Relaxed structures: Im-3m Ta(110) on Pnma La2TiO5(001)

12 cells of Ta(110) on 2 of La2TiO5(001), with [1-12] along [010]; the film is strained by −2.9% and −3.6% in the plane and +3.5% along its normal. The learned potential PET-MAD placed the film on the substrate, for up to three pairs of terminations. DFT then relaxed up to 6 Å on each side of the interface, with the rest of the substrate held and the rest of the film rigid, and the same atoms of each slab alone.

The interface (La32O80Ta60Ti16), relaxed in r2SCAN+rVV10:
188
Lattice="7.8388 0 0 0 10.9959 0 0 0 48" pbc="T T F"
O 2.942 2.511 7.459
O 6.861 2.511 7.459
La 0.976 3.834 7.683
La 4.895 3.834 7.683
O 2.947 8.784 8.026
O 6.867 8.784 8.026
O 2.945 5.235 8.322
O 6.864 5.235 8.322
Ti 0.974 8.959 8.454
Ti 4.893 8.959 8.454
O 0.979 10.551 9.161
O 4.898 10.551 9.161
La 2.939 1.129 9.363
La 6.858 1.129 9.363
O 0.978 2.503 9.589
O 4.897 2.503 9.589
O 0.983 7.912 9.889
O 4.902 7.912 9.889
La 2.944 6.413 10.19
La 6.863 6.413 10.19
O 0.984 5.174 10.976
O 4.904 5.174 10.976
O 2.937 2.94 11.277
O 6.856 2.94 11.277
Ti 0.994 3.421 11.26
Ti 4.913 3.421 11.26
O 2.939 10.926 11.527
O 6.859 10.926 11.527
La 0.98 9.537 11.951
La 4.899 9.537 11.951
O 2.94 8.006 12.265
O 6.86 8.006 12.265
O 0.98 3.003 13.049
O 4.899 3.003 13.049
La 2.939 1.494 13.354
La 6.859 1.494 13.354
O 0.98 0.092 13.822
O 4.899 0.092 13.822
Ti 2.939 7.625 14.113
Ti 6.859 7.625 14.113
O 0.98 8.112 14.075
O 4.899 8.112 14.075
O 2.939 5.906 14.592
O 6.859 5.906 14.592
La 0.98 4.445 15.1
La 4.899 4.445 15.1
O 2.939 3.089 15.262
O 6.859 3.089 15.262
O 2.939 8.587 15.743
O 6.859 8.587 15.743
La 0.98 9.943 15.906
La 4.899 9.943 15.906
O 2.939 0.408 16.413
O 6.859 0.408 16.413
Ti 2.939 2.127 16.892
Ti 6.859 2.127 16.892
O 0.98 2.614 16.931
O 4.899 2.614 16.931
O 0.98 5.59 17.184
O 4.899 5.59 17.184
La 2.939 6.992 17.651
La 6.859 6.992 17.651
O 0.98 8.501 17.957
O 4.899 8.501 17.957
O 2.939 2.495 18.738
O 6.859 2.495 18.738
La 0.98 4.004 19.043
La 4.899 4.004 19.043
O 2.939 5.406 19.511
O 6.859 5.406 19.511
O 2.939 8.382 19.764
O 6.859 8.382 19.764
Ti 0.98 8.868 19.802
Ti 4.899 8.868 19.802
O 0.98 10.588 20.281
O 4.899 10.588 20.281
La 2.939 1.053 20.789
La 6.859 1.053 20.789
O 0.98 2.409 20.951
O 4.899 2.409 20.951
O 0.98 7.906 21.433
O 4.899 7.906 21.433
La 2.939 6.551 21.595
La 6.859 6.551 21.595
O 0.98 5.09 22.102
O 4.899 5.09 22.102
O 2.939 2.884 22.62
O 6.859 2.884 22.62
Ti 0.98 3.371 22.581
Ti 4.899 3.371 22.581
O 2.939 10.904 22.873
O 6.859 10.904 22.873
La 0.98 9.502 23.34
La 4.899 9.502 23.34
O 2.939 7.993 23.646
O 6.859 7.993 23.646
O 1.004 3.017 24.434
O 4.889 3.004 24.471
La 2.942 1.426 24.84
La 6.862 1.419 24.772
O 4.864 0.067 25.094
O 1.029 10.994 25.205
O 0.979 7.162 25.346
Ti 6.969 7.535 25.397
Ti 3.033 7.573 25.492
O 4.868 8.104 25.483
O 6.618 5.89 26.117
La 1 4.663 26.176
O 3.198 5.916 26.256
La 4.921 4.254 26.622
O 7.035 3.141 26.661
O 7.131 8.78 26.758
O 2.77 3.242 27.016
O 2.686 8.626 26.964
O 6.721 0.488 27.152
La 4.884 9.92 27.257
O 3.089 0.562 27.408
La 1.014 10.341 27.602
Ti 6.853 2.004 28.101
La 7.05 7.008 28.379
Ti 2.942 2.051 28.485
O 5.031 2.51 28.506
O 0.863 1.761 28.566
O 0.754 5.136 28.578
La 3.002 6.681 28.697
O 5.228 5.447 28.753
O 4.994 8.118 28.87
O 1.099 8.561 29.682
Ta 0.425 4.623 30.501
Ta 0.412 1.757 30.611
Ta 5.392 2.587 30.606
Ta 5.47 5.31 30.722
Ta 5.293 8.221 30.86
Ta 2.69 9.086 31.097
Ta 0.12 10.024 31.068
Ta 5.497 10.95 31.061
Ta 2.93 0.783 31.176
Ta 2.851 3.508 31.208
Ta 0.171 7.249 31.228
Ta 2.934 6.29 31.447
Ta 6.789 3.604 33.206
Ta 6.801 0.899 33.327
Ta 4.221 1.746 33.443
Ta 1.525 2.646 33.416
Ta 4.2 4.48 33.438
Ta 6.706 6.302 33.429
Ta 6.71 9.098 33.418
Ta 4.137 10.025 33.442
Ta 1.509 10.923 33.435
Ta 1.473 5.375 33.472
Ta 4.153 7.279 33.525
Ta 1.492 8.18 33.482
Ta 2.838 0.836 35.828
Ta 0.226 1.752 35.828
Ta 5.451 2.669 35.828
Ta 2.838 3.585 35.828
Ta 0.226 4.501 35.828
Ta 5.451 5.418 35.828
Ta 2.838 6.334 35.828
Ta 0.226 7.25 35.828
Ta 5.451 8.167 35.828
Ta 2.838 9.083 35.828
Ta 0.226 9.999 35.828
Ta 5.451 10.916 35.828
Ta 6.758 0.837 38.259
Ta 4.145 1.754 38.259
Ta 1.532 2.67 38.259
Ta 6.758 3.586 38.259
Ta 4.145 4.503 38.259
Ta 1.532 5.419 38.259
Ta 6.758 6.335 38.259
Ta 4.145 7.252 38.259
Ta 1.532 8.168 38.259
Ta 6.758 9.084 38.259
Ta 4.145 10.001 38.259
Ta 1.532 10.917 38.259
Ta 2.839 0.835 40.556
Ta 0.226 1.751 40.556
Ta 5.452 2.668 40.556
Ta 2.839 3.584 40.556
Ta 0.226 4.5 40.556
Ta 5.452 5.417 40.556
Ta 2.839 6.333 40.556
Ta 0.226 7.249 40.556
Ta 5.452 8.165 40.556
Ta 2.839 9.082 40.556
Ta 0.226 9.998 40.556
Ta 5.452 10.915 40.556

The strained slab of Im-3m Ta(110) alone (Ta60), relaxed in r2SCAN+rVV10:
60
Lattice="7.8388 0 0 0 10.9959 0 0 0 23.04" pbc="T T F"
Ta 2.823 0.889 6.813
Ta 0.21 1.805 6.813
Ta 5.436 2.722 6.813
Ta 2.823 3.638 6.813
Ta 0.21 4.554 6.813
Ta 5.436 5.471 6.813
Ta 2.823 6.387 6.813
Ta 0.21 7.303 6.813
Ta 5.436 8.22 6.813
Ta 2.823 9.136 6.813
Ta 0.21 10.052 6.813
Ta 5.436 10.969 6.813
Ta 6.742 0.889 9.15
Ta 4.129 1.805 9.15
Ta 1.516 2.721 9.15
Ta 6.742 3.638 9.15
Ta 4.129 4.554 9.15
Ta 1.516 5.471 9.15
Ta 6.742 6.387 9.15
Ta 4.129 7.303 9.15
Ta 1.516 8.22 9.15
Ta 6.742 9.136 9.15
Ta 4.129 10.052 9.15
Ta 1.516 10.968 9.15
Ta 2.823 0.889 11.521
Ta 0.21 1.805 11.521
Ta 5.436 2.721 11.521
Ta 2.823 3.638 11.521
Ta 0.21 4.554 11.521
Ta 5.436 5.47 11.521
Ta 2.823 6.387 11.521
Ta 0.21 7.303 11.521
Ta 5.436 8.219 11.521
Ta 2.823 9.136 11.521
Ta 0.21 10.052 11.521
Ta 5.436 10.968 11.521
Ta 6.743 0.89 13.952
Ta 4.13 1.807 13.952
Ta 1.517 2.723 13.952
Ta 6.743 3.639 13.952
Ta 4.13 4.556 13.952
Ta 1.517 5.472 13.952
Ta 6.743 6.388 13.952
Ta 4.13 7.304 13.952
Ta 1.517 8.221 13.952
Ta 6.743 9.137 13.952
Ta 4.13 10.053 13.952
Ta 1.517 10.97 13.952
Ta 2.824 0.888 16.249
Ta 0.211 1.804 16.249
Ta 5.437 2.72 16.249
Ta 2.824 3.637 16.249
Ta 0.211 4.553 16.249
Ta 5.437 5.469 16.249
Ta 2.824 6.386 16.249
Ta 0.211 7.302 16.249
Ta 5.437 8.218 16.249
Ta 2.824 9.135 16.249
Ta 0.211 10.051 16.249
Ta 5.437 10.967 16.249

The interface (La32O80Ta60Ti16), relaxed in r2SCAN+rVV10:
188
Lattice="7.8388 0 0 0 10.9959 0 0 0 50.4" pbc="T T F"
La 2.939 7.465 6.613
La 6.859 7.465 6.613
O 0.976 6.422 6.954
O 4.895 6.422 6.954
O 0.981 9.132 7.116
O 4.9 9.132 7.116
O 2.94 8.225 8.843
O 6.86 8.225 8.843
Ti 0.977 8.872 8.88
Ti 4.897 8.872 8.88
O 0.979 10.458 9.708
O 4.899 10.458 9.708
La 2.939 1.049 9.921
La 6.858 1.049 9.921
O 0.979 2.314 10.03
O 4.898 2.314 10.03
O 0.981 7.804 10.56
O 4.9 7.804 10.56
La 2.941 6.545 10.736
La 6.86 6.545 10.736
O 0.983 5.094 11.293
O 4.902 5.094 11.293
Ti 0.985 3.352 11.595
Ti 4.905 3.352 11.595
O 2.938 2.851 11.663
O 6.858 2.851 11.663
O 2.939 10.923 11.921
O 6.858 10.923 11.921
La 0.98 9.512 12.318
La 4.899 9.512 12.318
O 2.939 7.957 12.659
O 6.859 7.957 12.659
O 0.98 3.003 13.454
O 4.899 3.003 13.454
La 2.939 1.494 13.76
La 6.859 1.494 13.76
O 0.98 0.092 14.227
O 4.899 0.092 14.227
Ti 2.939 7.625 14.519
Ti 6.859 7.625 14.519
O 0.98 8.112 14.481
O 4.899 8.112 14.481
O 2.939 5.906 14.998
O 6.859 5.906 14.998
La 0.98 4.445 15.505
La 4.899 4.445 15.505
O 2.939 3.089 15.668
O 6.859 3.089 15.668
O 2.939 8.587 16.149
O 6.859 8.587 16.149
La 0.98 9.943 16.311
La 4.899 9.943 16.311
O 2.939 0.408 16.819
O 6.859 0.408 16.819
Ti 2.939 2.127 17.298
Ti 6.859 2.127 17.298
O 0.98 2.614 17.336
O 4.899 2.614 17.336
O 0.98 5.59 17.59
O 4.899 5.59 17.59
La 2.939 6.992 18.057
La 6.859 6.992 18.057
O 0.98 8.501 18.362
O 4.899 8.501 18.362
O 2.939 2.495 19.143
O 6.859 2.495 19.143
La 0.98 4.004 19.449
La 4.899 4.004 19.449
O 2.939 5.406 19.916
O 6.859 5.406 19.916
O 2.939 8.382 20.17
O 6.859 8.382 20.17
Ti 0.98 8.868 20.208
Ti 4.899 8.868 20.208
O 0.98 10.588 20.687
O 4.899 10.588 20.687
La 2.939 1.053 21.195
La 6.859 1.053 21.195
O 0.98 2.409 21.357
O 4.899 2.409 21.357
O 0.98 7.906 21.838
O 4.899 7.906 21.838
La 2.939 6.551 22
La 6.859 6.551 22
O 0.98 5.09 22.508
O 4.899 5.09 22.508
O 2.939 2.884 23.025
O 6.859 2.884 23.025
Ti 0.98 3.371 22.987
Ti 4.899 3.371 22.987
O 2.939 10.904 23.278
O 6.859 10.904 23.278
La 0.98 9.502 23.746
La 4.899 9.502 23.746
O 2.939 7.993 24.051
O 6.859 7.993 24.051
O 0.976 3.022 24.853
O 4.894 3.027 24.852
La 2.933 1.476 25.168
La 6.861 1.477 25.169
O 0.981 0.073 25.585
O 4.902 0.088 25.59
Ti 2.936 7.66 25.918
Ti 6.848 7.662 25.919
O 0.981 8.108 25.866
O 4.901 8.133 25.854
O 2.942 5.915 26.29
O 6.833 5.916 26.295
La 0.963 4.484 26.72
La 4.885 4.466 26.717
O 2.929 3.226 26.939
O 6.825 3.222 26.934
O 2.953 8.719 27.47
O 6.855 8.722 27.468
La 0.986 9.951 27.611
La 4.904 9.974 27.598
O 2.922 0.577 27.862
O 6.914 0.583 27.879
Ti 2.977 2.222 28.562
Ti 6.908 2.23 28.571
O 0.938 2.931 28.645
O 4.878 2.675 28.68
O 2.811 2.177 30.377
O 6.919 2.187 30.405
La 0.955 3.196 31.361
La 4.869 2.292 31.499
O 6.414 3.825 32.841
O 2.993 3.303 32.913
Ta 7.268 5.372 34.12
Ta 2.041 7.35 34.222
Ta 7.321 8.195 34.212
Ta 4.743 9.106 34.245
Ta 2.172 10.061 34.218
Ta 7.429 10.894 34.201
Ta 2.187 1.828 34.255
Ta 7.337 2.588 34.329
Ta 4.712 3.678 34.279
Ta 2.055 4.636 34.302
Ta 4.665 6.47 34.332
Ta 4.807 0.784 34.419
Ta 0.82 0.858 36.618
Ta 3.42 2.717 36.633
Ta 0.801 3.623 36.649
Ta 6.036 4.539 36.606
Ta 3.399 5.477 36.637
Ta 0.77 6.376 36.584
Ta 6.029 7.283 36.622
Ta 3.413 8.203 36.627
Ta 0.806 9.117 36.596
Ta 6.043 10.019 36.627
Ta 6.047 1.777 36.684
Ta 3.412 10.949 36.654
Ta 4.722 0.87 39.017
Ta 2.109 1.786 39.017
Ta 7.335 2.703 39.017
Ta 4.722 3.619 39.017
Ta 2.109 4.535 39.017
Ta 7.335 5.452 39.017
Ta 4.722 6.368 39.017
Ta 2.109 7.284 39.017
Ta 7.335 8.201 39.017
Ta 4.722 9.117 39.017
Ta 2.109 10.033 39.017
Ta 7.335 10.95 39.017
Ta 0.803 0.871 41.447
Ta 6.029 1.788 41.447
Ta 3.416 2.704 41.447
Ta 0.803 3.62 41.447
Ta 6.029 4.537 41.447
Ta 3.416 5.453 41.447
Ta 0.803 6.37 41.447
Ta 6.029 7.286 41.447
Ta 3.416 8.202 41.447
Ta 0.803 9.118 41.447
Ta 6.029 10.035 41.447
Ta 3.416 10.951 41.447
Ta 4.722 0.869 43.744
Ta 2.109 1.785 43.744
Ta 7.335 2.702 43.744
Ta 4.722 3.618 43.744
Ta 2.109 4.534 43.744
Ta 7.335 5.451 43.744
Ta 4.722 6.367 43.744
Ta 2.109 7.283 43.744
Ta 7.335 8.2 43.744
Ta 4.722 9.116 43.744
Ta 2.109 10.032 43.744
Ta 7.335 10.948 43.744

The interface (La32O80Ta60Ti16), relaxed in r2SCAN+rVV10:
188
Lattice="7.8388 0 0 0 10.9959 0 0 0 50.4" pbc="T T F"
La 2.944 6.976 7.348
La 6.864 6.976 7.348
O 0.983 8.088 7.436
O 4.902 8.088 7.436
O 2.899 5.631 8.921
O 6.819 5.631 8.921
O 2.946 8.518 9.129
O 6.866 8.518 9.129
Ti 0.978 8.883 9.254
Ti 4.897 8.883 9.254
O 0.981 10.592 9.689
O 4.901 10.592 9.689
La 2.938 1.161 10.277
La 6.858 1.161 10.277
O 0.978 2.38 10.455
O 4.898 2.38 10.455
O 0.983 7.931 10.828
O 4.902 7.931 10.828
La 2.94 6.422 11.044
La 6.859 6.422 11.044
O 0.98 5.184 11.825
O 4.899 5.184 11.825
Ti 0.984 3.417 12.02
Ti 4.904 3.417 12.02
O 2.939 2.945 12.068
O 6.858 2.945 12.068
O 2.939 10.953 12.247
O 6.858 10.953 12.247
La 0.98 9.495 12.755
La 4.899 9.495 12.755
O 2.94 8.036 13.078
O 6.859 8.036 13.078
O 0.98 3.003 13.844
O 4.899 3.003 13.844
La 2.939 1.494 14.149
La 6.859 1.494 14.149
O 0.98 0.092 14.617
O 4.899 0.092 14.617
Ti 2.939 7.625 14.908
Ti 6.859 7.625 14.908
O 0.98 8.112 14.87
O 4.899 8.112 14.87
O 2.939 5.906 15.387
O 6.859 5.906 15.387
La 0.98 4.445 15.895
La 4.899 4.445 15.895
O 2.939 3.089 16.057
O 6.859 3.089 16.057
O 2.939 8.587 16.538
O 6.859 8.587 16.538
La 0.98 9.943 16.701
La 4.899 9.943 16.701
O 2.939 0.408 17.208
O 6.859 0.408 17.208
Ti 2.939 2.127 17.687
Ti 6.859 2.127 17.687
O 0.98 2.614 17.726
O 4.899 2.614 17.726
O 0.98 5.59 17.979
O 4.899 5.59 17.979
La 2.939 6.992 18.446
La 6.859 6.992 18.446
O 0.98 8.501 18.752
O 4.899 8.501 18.752
O 2.939 2.495 19.533
O 6.859 2.495 19.533
La 0.98 4.004 19.838
La 4.899 4.004 19.838
O 2.939 5.406 20.306
O 6.859 5.406 20.306
O 2.939 8.382 20.559
O 6.859 8.382 20.559
Ti 0.98 8.868 20.597
Ti 4.899 8.868 20.597
O 0.98 10.588 21.076
O 4.899 10.588 21.076
La 2.939 1.053 21.584
La 6.859 1.053 21.584
O 0.98 2.409 21.746
O 4.899 2.409 21.746
O 0.98 7.906 22.227
O 4.899 7.906 22.227
La 2.939 6.551 22.39
La 6.859 6.551 22.39
O 0.98 5.09 22.897
O 4.899 5.09 22.897
O 2.939 2.884 23.414
O 6.859 2.884 23.414
Ti 0.98 3.371 23.376
Ti 4.899 3.371 23.376
O 2.939 10.904 23.668
O 6.859 10.904 23.668
La 0.98 9.502 24.135
La 4.899 9.502 24.135
O 2.939 7.993 24.441
O 6.859 7.993 24.441
O 0.982 3.033 25.222
O 4.898 3.013 25.229
La 2.929 1.474 25.537
La 6.871 1.473 25.561
O 0.989 0.072 26.03
O 4.895 0.081 26.01
O 0.979 8.09 26.25
Ti 2.937 7.643 26.285
Ti 6.86 7.648 26.293
O 4.9 8.104 26.252
O 2.943 5.864 26.472
O 6.846 5.876 26.524
La 4.888 4.479 27.041
La 0.979 4.53 27.176
O 2.889 3.062 27.296
O 6.913 3.089 27.287
O 2.933 8.737 27.849
O 6.869 8.734 27.859
La 4.902 9.976 28.041
La 0.983 9.984 28.064
O 6.835 0.633 28.476
O 3.003 0.624 28.569
O 4.9 2.832 28.935
Ti 2.989 2.347 29.011
Ti 6.861 2.339 29.011
O 1.003 2.62 29.187
O 2.876 4.877 29.311
O 6.982 4.745 29.392
La 4.925 4.702 30.458
La 1.054 4.465 30.665
O 6.561 2.487 31.007
O 3.205 2.843 31.052
Ta 6.3 2.177 32.872
Ta 3.436 2.848 32.966
Ta 3.599 0.153 33.478
Ta 0.979 1.084 33.505
Ta 6.089 7.552 33.486
Ta 3.495 8.427 33.483
Ta 0.885 9.349 33.493
Ta 6.162 10.307 33.451
Ta 6.032 4.838 33.627
Ta 3.435 5.657 33.581
Ta 0.863 6.674 33.566
Ta 0.85 3.87 33.752
Ta 4.874 1.15 35.747
Ta 7.475 0.205 35.827
Ta 2.25 2.035 35.804
Ta 4.752 3.879 35.847
Ta 4.819 9.417 35.849
Ta 2.232 10.32 35.843
Ta 7.372 2.928 35.881
Ta 2.16 4.814 35.92
Ta 7.395 5.714 35.896
Ta 4.793 6.643 35.876
Ta 2.191 7.577 35.872
Ta 7.41 8.476 35.862
Ta 3.505 0.23 38.249
Ta 0.892 1.146 38.249
Ta 6.118 2.062 38.249
Ta 3.505 2.979 38.249
Ta 0.892 3.895 38.249
Ta 6.118 4.811 38.249
Ta 3.505 5.728 38.249
Ta 0.892 6.644 38.249
Ta 6.118 7.56 38.249
Ta 3.505 8.477 38.249
Ta 0.892 9.393 38.249
Ta 6.118 10.309 38.249
Ta 7.424 0.231 40.68
Ta 4.811 1.147 40.68
Ta 2.199 2.064 40.68
Ta 7.424 2.98 40.68
Ta 4.811 3.896 40.68
Ta 2.199 4.813 40.68
Ta 7.424 5.729 40.68
Ta 4.811 6.645 40.68
Ta 2.199 7.562 40.68
Ta 7.424 8.478 40.68
Ta 4.811 9.394 40.68
Ta 2.199 10.311 40.68
Ta 3.505 0.229 42.977
Ta 0.892 1.145 42.977
Ta 6.118 2.061 42.977
Ta 3.505 2.977 42.977
Ta 0.892 3.894 42.977
Ta 6.118 4.81 42.977
Ta 3.505 5.726 42.977
Ta 0.892 6.643 42.977
Ta 6.118 7.559 42.977
Ta 3.505 8.475 42.977
Ta 0.892 9.392 42.977
Ta 6.118 10.308 42.977
